Relaxed structures: P4/mmm MnIr(110) on P4/nmm WO3(001)

2 cells of MnIr(110) on 1 of WO3(001), with [1-1-1] along [100]; the film is strained by +4.2% and −2.8% in the plane and −0.8% along its normal. The learned potential PET-MAD placed the film on the substrate, for up to three pairs of terminations. DFT then relaxed up to 6 Å on each side of the interface, with the rest of the substrate held and the rest of the film rigid, and the same atoms of each slab alone.

The interface (12 Ir, 12 Mn, 36 O and 12 W atoms), relaxed in r2SCAN+rVV10:
72
Lattice="5.3025 0 0 0 5.3025 0 0 0 48" pbc="T T F"
O 0 2.65 6.944
W 0.006 2.653 8.629
O 1.351 1.299 8.904
O 3.949 1.298 8.906
O 1.346 4.006 8.894
O 3.942 3.998 8.894
W 2.656 0.001 9.32
O 5.3 2.655 10.952
O 2.653 5.3 11.038
W 0 2.651 12.707
O 1.326 1.326 12.963
O 3.977 1.326 12.963
O 1.326 3.977 12.963
O 3.977 3.977 12.963
W 2.651 0 13.22
O 0 2.651 14.874
O 2.651 0 14.973
W 0 2.651 16.627
O 1.326 1.326 16.884
O 3.977 1.326 16.884
O 1.326 3.977 16.884
O 3.977 3.977 16.884
W 2.651 0 17.14
O 0 2.651 18.794
O 2.651 0 18.893
W 0 2.651 20.547
O 1.326 1.326 20.804
O 3.977 1.326 20.804
O 1.326 3.977 20.804
O 3.977 3.977 20.804
W 2.651 0 21.06
O 0 2.651 22.715
O 2.651 0 22.814
W 0 2.651 24.468
O 1.326 1.326 24.724
O 3.977 1.326 24.724
O 1.326 3.977 24.724
O 3.977 3.977 24.724
W 2.65 0.004 24.839
O 2.637 0.041 26.747
O 0.017 2.591 26.652
W 5.3 2.646 28.38
O 3.966 3.954 28.538
W 2.653 0.001 28.602
O 1.335 1.345 28.695
O 1.282 3.962 28.836
O 4.029 1.333 28.943
O 2.733 5.147 30.599
Mn 4.182 1.296 31.514
Mn 1.366 3.801 31.564
Ir 1.507 1.174 31.794
Ir 4.061 3.908 31.795
Ir 0.127 2.545 33.547
Mn 2.78 2.542 33.632
Mn 0.119 5.2 33.628
Ir 2.771 5.2 33.707
Ir 1.443 1.226 35.568
Mn 4.113 1.232 35.558
Mn 1.436 3.859 35.556
Ir 4.106 3.866 35.563
Ir 0.124 2.545 37.482
Mn 2.775 2.545 37.482
Mn 0.124 5.196 37.482
Ir 2.775 5.196 37.482
Ir 1.45 1.22 39.397
Mn 4.101 1.22 39.397
Mn 1.45 3.871 39.397
Ir 4.101 3.871 39.397
Ir 0.124 2.545 41.312
Mn 2.775 2.545 41.312
Mn 0.124 5.196 41.312
Ir 2.775 5.196 41.312

The strained slab of P4/mmm MnIr(110) alone (12 Ir and 12 Mn atoms), relaxed in r2SCAN+rVV10:
24
Lattice="5.3025 0 0 0 5.3025 0 0 0 23.04" pbc="T T F"
Mn 4.069 1.241 6.68
Mn 1.418 3.892 6.68
Ir 1.418 1.241 6.772
Ir 4.07 3.892 6.772
Ir 0.092 2.567 8.627
Mn 2.744 2.567 8.643
Mn 0.092 5.218 8.643
Ir 2.744 5.218 8.627
Ir 1.418 1.241 10.557
Mn 4.069 1.241 10.559
Mn 1.418 3.892 10.559
Ir 4.069 3.892 10.557
Ir 0.092 2.567 12.477
Mn 2.744 2.567 12.477
Mn 0.092 5.218 12.477
Ir 2.744 5.218 12.477
Ir 1.418 1.241 14.392
Mn 4.069 1.241 14.392
Mn 1.418 3.892 14.392
Ir 4.069 3.892 14.392
Ir 0.092 2.567 16.307
Mn 2.744 2.567 16.307
Mn 0.092 5.218 16.307
Ir 2.744 5.218 16.307
